Relaxed structures: Fm-3m TiN(100) on P6/mmm YSi2(11-20)

10 cells of TiN(100) on 3 of YSi2(11-20), with [001] along [1-101]; the film is strained by −1.5% and −4.8% in the plane and +1.3% along its normal. The learned potential PET-MAD placed the film on the substrate, for up to three pairs of terminations. DFT then relaxed up to 6 Å on each side of the interface, with the rest of the substrate held and the rest of the film rigid, and the same atoms of each slab alone.

The interface (60 N, 36 Si, 60 Ti and 18 Y atoms), relaxed in r2SCAN+rVV10:
174
Lattice="3.9753 7.0437 0 -7.9507 7.0437 0 0 0 38.4" pbc="T T F"
Si -5.966 5.827 7.37
Si -1.99 5.827 7.37
Si 1.985 5.827 7.37
Si -5.964 8.275 7.367
Si -1.988 8.275 7.367
Si 1.987 8.275 7.367
Y -3.98 3.533 7.636
Y -0.005 3.533 7.636
Y -3.98 10.577 7.636
Y -0.003 0.005 9.425
Y -3.978 7.049 9.425
Y -0.003 7.049 9.425
Si -1.99 2.324 9.451
Si -1.992 4.73 9.454
Si 1.983 4.73 9.454
Si -5.965 9.368 9.451
Si -1.99 9.368 9.451
Si -1.992 11.773 9.454
Y -3.977 3.525 11.481
Y -0.002 3.525 11.481
Si -5.96 5.884 11.472
Si -1.984 5.884 11.472
Si 1.991 5.884 11.472
Si -5.964 8.21 11.469
Si -1.989 8.21 11.469
Si 1.986 8.21 11.469
Y -3.977 10.569 11.481
Y -0.004 0.028 13.435
Y -3.978 7.038 13.439
Y 0.002 7.052 13.419
Si -1.999 2.376 13.46
Si -1.981 4.691 13.468
Si 1.985 4.685 13.471
Si -5.961 9.397 13.471
Si -1.991 9.416 13.462
Si -2.009 11.747 13.475
Si 1.984 5.905 15.445
Si -1.975 8.218 15.444
Y -3.981 10.575 15.448
Y 0.019 3.528 15.495
Y -4.011 3.567 15.468
Si -6.009 5.882 15.495
Si -1.956 5.86 15.471
Si -5.941 8.262 15.514
Si 1.952 8.27 15.468
Y -0.102 0.097 17.296
Y -3.916 7.009 17.253
Y 0.02 7.066 17.395
Si -2.063 2.37 17.503
Si -1.944 4.766 17.544
Si 1.982 4.784 17.509
Si -1.948 9.341 17.51
Si -2.065 11.752 17.549
Si -5.974 9.396 17.618
N 0.12 7.072 19.942
Ti -0.914 5.305 20.139
Ti 1.933 5.957 20.104
N 2.967 7.723 20.09
Ti -1.691 8.189 20.119
Ti 1.173 8.83 20.11
Ti -0.036 2.475 20.202
N -1.85 3.543 20.202
N 0.899 4.238 20.217
Ti -3.662 4.624 20.221
N -2.697 6.418 20.157
N -3.471 9.21 20.247
N -0.64 9.91 20.214
Ti -5.236 10.224 20.208
Ti -2.452 10.966 20.208
N -4.223 11.982 20.245
N -5.418 5.688 20.284
Ti -7.178 6.683 20.348
N -6.228 8.456 20.319
Ti -4.471 7.463 20.381
Ti 0.131 7.076 22.198
N -0.078 2.49 22.297
Ti -1.856 3.545 22.296
Ti 0.914 4.275 22.326
N -3.634 4.61 22.303
N -0.866 5.319 22.28
N 1.91 6.017 22.283
Ti -2.629 6.384 22.336
Ti 2.894 7.761 22.316
N -1.65 8.132 22.29
N 1.129 8.825 22.275
Ti -0.65 9.872 22.332
N -5.246 10.246 22.326
N -2.443 10.948 22.326
Ti -5.424 5.641 22.39
N -7.226 6.717 22.355
N -4.436 7.43 22.369
Ti -6.243 8.504 22.396
Ti -3.429 9.207 22.378
Ti -4.259 11.991 22.372
Ti -0.075 2.497 24.449
Ti -3.638 4.604 24.447
Ti -0.861 5.32 24.445
N 0.131 7.074 24.448
Ti 1.122 8.828 24.444
N -1.856 3.551 24.48
N 0.919 4.257 24.492
N -5.432 5.665 24.522
Ti 1.911 6.019 24.456
N -2.648 6.37 24.491
Ti -7.233 6.72 24.457
Ti -4.435 7.428 24.463
N 2.91 7.777 24.482
Ti -1.648 8.129 24.457
N -6.233 8.483 24.524
N -3.443 9.188 24.512
N -0.658 9.89 24.493
Ti -5.242 10.25 24.468
Ti -2.449 10.944 24.466
N -4.247 12.005 24.508
N -0.068 2.494 26.614
Ti -1.858 3.552 26.645
Ti 0.925 4.256 26.645
N -3.646 4.607 26.614
N -0.863 5.312 26.614
Ti -5.436 5.665 26.645
N 1.92 6.016 26.614
Ti -2.653 6.369 26.645
N -7.223 6.72 26.614
Ti 0.13 7.074 26.645
N -4.441 7.425 26.614
Ti 2.913 7.778 26.645
N -1.658 8.129 26.614
Ti -6.231 8.482 26.645
N 1.125 8.833 26.614
Ti -3.448 9.187 26.645
Ti -0.665 9.891 26.645
N -5.236 10.242 26.614
N -2.453 10.947 26.614
Ti -4.243 12.004 26.645
Ti -0.072 2.494 28.744
Ti -3.65 4.607 28.744
Ti -0.867 5.311 28.744
Ti 1.916 6.016 28.744
Ti -7.227 6.72 28.744
Ti -4.445 7.424 28.744
Ti -1.662 8.129 28.744
Ti 1.121 8.833 28.744
Ti -5.24 10.242 28.744
Ti -2.457 10.946 28.744
N -1.859 3.55 28.766
N 0.924 4.254 28.766
N -5.437 5.663 28.766
N -2.654 6.367 28.766
N 0.128 7.072 28.766
N 2.911 7.776 28.766
N -6.232 8.481 28.766
N -3.449 9.185 28.766
N -0.667 9.889 28.766
N -4.244 12.002 28.766
Ti -1.858 3.55 30.777
Ti 0.925 4.254 30.777
Ti -5.436 5.663 30.777
Ti -2.653 6.367 30.777
Ti 0.13 7.071 30.777
Ti 2.913 7.776 30.777
Ti -6.231 8.48 30.777
Ti -3.448 9.184 30.777
Ti -0.665 9.889 30.777
Ti -4.243 12.002 30.777
N -0.069 2.495 30.997
N -3.647 4.608 30.997
N -0.864 5.312 30.997
N 1.919 6.016 30.997
N -7.225 6.721 30.997
N -4.442 7.425 30.997
N -1.659 8.13 30.997
N 1.124 8.834 30.997
N -5.237 10.243 30.997
N -2.454 10.947 30.997

The strained slab of Fm-3m TiN(100) alone (60 N and 60 Ti atoms), relaxed in r2SCAN+rVV10:
120
Lattice="3.9753 7.0437 0 -7.9507 7.0437 0 0 0 24" pbc="T T F"
N -1.864 3.564 6.57
N 0.918 4.268 6.57
N -5.442 5.677 6.57
N -2.659 6.381 6.57
N 0.123 7.086 6.57
N 2.906 7.79 6.57
N -6.237 8.494 6.57
N -3.454 9.199 6.57
N -0.672 9.903 6.57
N -4.249 12.016 6.57
Ti -0.075 2.507 6.761
Ti -3.653 4.62 6.761
Ti -0.87 5.325 6.761
Ti 1.912 6.029 6.761
Ti -7.231 6.734 6.761
Ti -4.448 7.438 6.761
Ti -1.666 8.142 6.761
Ti 1.117 8.847 6.761
Ti -5.243 10.255 6.761
Ti -2.461 10.96 6.761
N -0.075 2.507 8.766
Ti -1.864 3.564 8.803
Ti 0.918 4.268 8.804
N -3.653 4.62 8.766
N -0.87 5.325 8.766
Ti -5.442 5.677 8.803
N 1.912 6.029 8.766
Ti -2.659 6.381 8.803
N -7.231 6.733 8.766
Ti 0.123 7.086 8.803
N -4.448 7.438 8.766
Ti 2.906 7.79 8.804
N -1.665 8.142 8.766
Ti -6.237 8.494 8.803
N 1.117 8.847 8.766
Ti -3.454 9.199 8.803
Ti -0.672 9.903 8.803
N -5.243 10.255 8.766
N -2.461 10.96 8.766
Ti -4.25 12.016 8.803
Ti -0.075 2.507 10.875
N -1.864 3.564 10.946
N 0.918 4.268 10.946
Ti -3.653 4.62 10.875
Ti -0.871 5.325 10.875
N -5.442 5.677 10.946
Ti 1.912 6.029 10.875
N -2.659 6.381 10.946
Ti -7.231 6.733 10.875
N 0.123 7.085 10.946
Ti -4.448 7.438 10.875
N 2.906 7.79 10.946
Ti -1.666 8.142 10.875
N -6.237 8.494 10.946
Ti 1.117 8.846 10.875
N -3.454 9.199 10.946
N -0.672 9.903 10.946
Ti -5.243 10.255 10.875
Ti -2.461 10.96 10.875
N -4.249 12.016 10.946
N -0.075 2.506 13.056
Ti -1.864 3.564 13.087
Ti 0.918 4.268 13.087
N -3.652 4.62 13.056
N -0.87 5.324 13.056
Ti -5.442 5.677 13.087
N 1.913 6.028 13.056
Ti -2.66 6.382 13.087
N -7.23 6.733 13.056
Ti 0.123 7.086 13.087
N -4.447 7.437 13.056
Ti 2.906 7.79 13.087
N -1.665 8.142 13.056
Ti -6.237 8.495 13.087
N 1.118 8.846 13.056
Ti -3.455 9.199 13.087
Ti -0.672 9.903 13.087
N -5.243 10.255 13.056
N -2.46 10.959 13.056
Ti -4.25 12.017 13.087
Ti -0.079 2.506 15.186
N -1.866 3.562 15.208
N 0.917 4.267 15.208
Ti -3.656 4.619 15.186
Ti -0.874 5.324 15.186
N -5.444 5.676 15.208
Ti 1.909 6.028 15.186
N -2.661 6.38 15.208
Ti -7.234 6.732 15.186
N 0.122 7.084 15.208
Ti -4.451 7.437 15.186
N 2.905 7.789 15.208
Ti -1.669 8.141 15.186
N -6.239 8.493 15.208
Ti 1.114 8.845 15.186
N -3.456 9.197 15.208
N -0.673 9.902 15.208
Ti -5.246 10.254 15.186
Ti -2.464 10.959 15.186
N -4.251 12.015 15.208
Ti -1.865 3.562 17.219
Ti 0.918 4.266 17.219
Ti -5.442 5.675 17.219
Ti -2.66 6.38 17.219
Ti 0.123 7.084 17.219
Ti 2.906 7.788 17.219
Ti -6.237 8.493 17.219
Ti -3.455 9.197 17.219
Ti -0.672 9.901 17.219
Ti -4.25 12.014 17.219
N -0.076 2.507 17.439
N -3.654 4.62 17.439
N -0.871 5.324 17.439
N 1.912 6.029 17.439
N -7.231 6.733 17.439
N -4.449 7.438 17.439
N -1.666 8.142 17.439
N 1.117 8.846 17.439
N -5.244 10.255 17.439
N -2.461 10.959 17.439
